Relaxed structures from a DFT study of the reaction (O)2Hf(C5H5)(NMe2)* + H2O → (O)2Hf(C5H5)(OH)* + HNMe2 (co-reactant's ligand exchange; following O-H* + HfCp(NMe2)3 → O-Hf(C5H5)(NMe2)2* + HNMe2 and then O-H* + O-Hf(C5H5)(NMe2)2* → (O)2Hf(C5H5)(NMe2)* + HNMe2; the grafted Hf is bonded to three O of the surface) on hydroxylated monoclinic HfO2(-111), with 2.3 terminal OH and 2.3 bridging OH per nm²

They can include metastable forms and reference structures, such as a clean host or a free molecule. Learned potentials proposed many of the starting structures, and made any amorphous part.

A slab (C5H16Hf37O79), relaxed in r2SCAN+rVV10 with the first 45 atoms held:
137
Lattice="11.8704 0 0 -4.9449 11.0328 0 0 0 27.5" pbc="T T F"
H 5.751 0.775 6.004
H 0.148 4.439 6
H 6.411 8.122 6.001
O 6.536 0.742 6.556
O 0.933 4.409 6.553
O 7.196 8.091 6.554
H 7.313 2.317 6.789
H 1.708 5.995 6.787
H -3.897 9.674 6.787
O 7.827 3.063 7.194
O 2.221 6.74 7.193
O -3.384 10.418 7.194
O 10.59 0.437 7.717
O 4.985 4.115 7.717
O -0.62 7.793 7.717
O 4.18 0.523 7.891
O -1.425 4.201 7.891
O 4.84 7.878 7.891
O 1.743 1.992 8.309
Hf 9.5 2.307 8.263
O 8.008 5.67 8.308
Hf 3.895 5.984 8.263
O 2.403 9.348 8.307
Hf -1.71 9.662 8.263
Hf 6.26 0.164 8.485
O 8.253 0.694 8.528
Hf 3.756 2.563 8.468
Hf 0.655 3.841 8.484
O 2.648 4.372 8.528
Hf -1.849 6.241 8.467
Hf 6.92 7.519 8.484
O -2.957 8.05 8.527
Hf 4.416 9.918 8.467
Hf 0.508 0.409 8.787
Hf 6.774 4.087 8.787
Hf 1.168 7.764 8.787
O 5.817 2.116 9.188
O 0.213 5.793 9.187
O 6.478 9.47 9.187
O -0.556 2.245 9.378
O 5.71 5.923 9.378
O 0.104 9.6 9.378
O 8.502 3.201 9.728
O 2.897 6.879 9.728
O -2.708 10.556 9.728
O 3.695 2.766 10.434
O -1.909 6.454 10.436
O 4.368 10.127 10.436
O 6.617 0.15 10.787
O 1.003 3.831 10.789
O 7.281 7.51 10.792
O 0.205 0.296 10.941
O 6.462 3.971 10.934
O 0.871 7.655 10.945
Hf 5.488 1.978 11.296
Hf -0.133 5.671 11.317
Hf 6.164 9.327 11.299
Hf -0.266 2.279 11.543
Hf 5.994 5.962 11.518
Hf 0.399 9.633 11.543
O 4.22 0.416 11.613
O -1.382 4.082 11.615
O 4.883 7.769 11.601
O 9.628 1.677 11.679
Hf 8.517 3.487 11.74
O 4.012 5.356 11.667
O -1.575 9.043 11.692
Hf 2.908 7.165 11.759
Hf -2.702 10.85 11.756
Hf 8.367 0.11 11.987
Hf 2.744 3.797 11.981
Hf -2.822 7.47 12.022
O 8.018 5.469 12.322
O 1.75 1.806 12.352
O 2.457 9.142 12.356
O 7.242 1.953 12.506
O 1.619 5.626 12.53
O -3.963 9.299 12.525
O 4.529 3 12.845
O -1.07 6.655 12.868
O 5.22 10.357 12.854
O -0.297 2.522 13.6
O 5.95 6.208 13.553
O 0.444 9.944 13.551
O 8.825 3.542 13.923
O 3.215 7.193 13.941
O -2.432 10.931 13.914
O 2.397 3.661 14.085
O -3.171 7.313 14.133
O 3.1 11.012 14.093
Hf 7.669 5.325 14.433
Hf 1.469 1.681 14.518
Hf 2.153 9.039 14.508
O 5.606 1.407 14.733
O 6.26 8.737 14.749
Hf 7.588 1.925 14.799
Hf 4.477 3.213 14.805
O -0.1 5.078 14.845
Hf 1.966 5.601 14.808
Hf -3.613 9.285 14.849
Hf 5.164 10.547 14.818
Hf -1.097 6.932 14.932
O 6.487 3.747 14.961
O 0.911 7.458 14.973
Hf -0.595 10.851 14.988
O 0.244 0.084 15.057
Hf -1.268 3.42 15.062
Hf 5.044 7.118 15.068
O -1.491 9 15.242
O 9.657 1.557 15.435
O 4.04 5.232 15.423
O 3.265 1.679 15.577
O 3.933 9.013 15.595
O 9.271 5.334 15.775
O 6.729 6.323 16.038
O 0.416 2.699 16.121
O 1.061 10.068 16.096
H 0.926 3.462 16.508
H 1.569 10.811 16.507
O 7.295 1.393 16.746
O 1.704 4.988 16.731
O -3.708 8.613 16.737
O -1.388 7.058 17.067
H 2.515 4.918 17.242
Hf 8.367 6.755 17.221
H 8.104 1.318 17.259
H -1.085 7.924 17.364
H 7.157 4.079 18.468
H 5.703 6.3 18.839
C 7.52 5.014 18.872
C 6.754 6.191 19.058
H 9.691 4.625 19.191
C 8.85 5.301 19.249
C 7.609 7.203 19.556
C -2.962 6.654 19.664
H 7.328 8.221 19.779
H -2.075 7.176 19.99

A slab (C5H16Hf37O79), relaxed in r2SCAN+rVV10 with the first 45 atoms held:
137
Lattice="11.8704 0 0 -4.9449 11.0328 0 0 0 27.5" pbc="T T F"
H 5.751 0.775 6.004
H 0.148 4.439 6
H 6.411 8.122 6.001
O 6.536 0.742 6.556
O 0.933 4.409 6.553
O 7.196 8.091 6.554
H 7.313 2.317 6.789
H 1.708 5.995 6.787
H -3.897 9.674 6.787
O 7.827 3.063 7.194
O 2.221 6.74 7.193
O -3.384 10.418 7.194
O 10.59 0.437 7.717
O 4.985 4.115 7.717
O -0.62 7.793 7.717
O 4.18 0.523 7.891
O -1.425 4.201 7.891
O 4.84 7.878 7.891
O 1.743 1.992 8.309
Hf 9.5 2.307 8.263
O 8.008 5.67 8.308
Hf 3.895 5.984 8.263
O 2.403 9.348 8.307
Hf -1.71 9.662 8.263
Hf 6.26 0.164 8.485
O 8.253 0.694 8.528
Hf 3.756 2.563 8.468
Hf 0.655 3.841 8.484
O 2.648 4.372 8.528
Hf -1.849 6.241 8.467
Hf 6.92 7.519 8.484
O -2.957 8.05 8.527
Hf 4.416 9.918 8.467
Hf 0.508 0.409 8.787
Hf 6.774 4.087 8.787
Hf 1.168 7.764 8.787
O 5.817 2.116 9.188
O 0.213 5.793 9.187
O 6.478 9.47 9.187
O -0.556 2.245 9.378
O 5.71 5.923 9.378
O 0.104 9.6 9.378
O 8.502 3.201 9.728
O 2.897 6.879 9.728
O -2.708 10.556 9.728
O 3.696 2.768 10.434
O -1.903 6.449 10.435
O 4.356 10.109 10.431
O 6.609 0.144 10.782
O 1.011 3.828 10.791
O 7.273 7.505 10.793
O 0.206 0.297 10.938
O 6.468 3.98 10.941
O 0.865 7.653 10.937
Hf 5.488 1.978 11.293
Hf -0.113 5.657 11.295
Hf 6.155 9.327 11.295
Hf -0.266 2.275 11.544
Hf 0.389 9.63 11.544
O 4.222 0.412 11.618
O -1.376 4.09 11.616
Hf 5.996 5.957 11.576
O 4.887 7.765 11.626
O 9.627 1.68 11.666
Hf 8.512 3.494 11.742
O 4.021 5.358 11.687
O -1.587 9.036 11.678
Hf 2.913 7.171 11.754
Hf -2.702 10.846 11.754
Hf 8.359 0.122 11.969
Hf 2.756 3.795 11.988
Hf -2.853 7.477 11.992
O 8.048 5.473 12.336
O 1.772 1.789 12.357
O 2.426 9.141 12.356
O 7.235 1.956 12.49
O 1.639 5.638 12.51
O -3.978 9.305 12.517
O 4.546 2.999 12.844
O -1.056 6.683 12.844
O 5.211 10.363 12.831
O -0.279 2.522 13.576
O 5.993 6.195 13.612
O 0.376 9.896 13.575
O 8.814 3.512 13.909
O -2.42 10.874 13.934
O 3.224 7.214 13.964
O 2.42 3.651 14.083
O -3.181 7.333 14.094
O 3.078 11.029 14.051
Hf 1.471 1.675 14.511
Hf 7.747 5.334 14.477
Hf 2.117 9.045 14.503
O 5.592 1.374 14.745
O 0.002 5.059 14.73
Hf 7.586 1.919 14.792
Hf 4.496 3.198 14.806
Hf 1.99 5.6 14.805
Hf -1.107 6.884 14.804
O 6.231 8.729 14.766
Hf -3.625 9.28 14.839
Hf 5.149 10.581 14.785
O 0.234 0.09 14.998
Hf -1.253 3.465 15.032
O 6.512 3.74 14.983
O 0.905 7.446 14.996
Hf -0.61 10.813 15.042
Hf 4.984 7.131 15.134
O 9.66 1.564 15.411
O 4.057 5.21 15.417
O -1.545 8.903 15.379
O 3.261 1.657 15.577
O -2.321 5.322 15.577
O 3.876 9.112 15.575
O 0.417 2.709 16.104
O 6.822 6.269 16.066
O 1.067 10.064 16.107
H 0.933 3.458 16.501
H 1.585 10.816 16.497
O 7.314 1.34 16.735
O 1.69 5.035 16.741
O -3.882 8.907 16.823
H 8.134 1.275 17.233
H 2.491 4.999 17.271
O 5.072 7.659 17.342
H 4.494 8.434 17.362
Hf 7.089 7.427 17.599
H -2.035 6.122 18.402
H 7.717 4.474 18.522
C 8.906 6.323 18.916
C 7.792 5.446 18.987
C -3.287 7.503 19.627
C 6.78 6.089 19.732
H -2.653 8.37 19.733
H 5.796 5.694 19.94
C 7.263 7.366 20.118
H 6.722 8.101 20.696
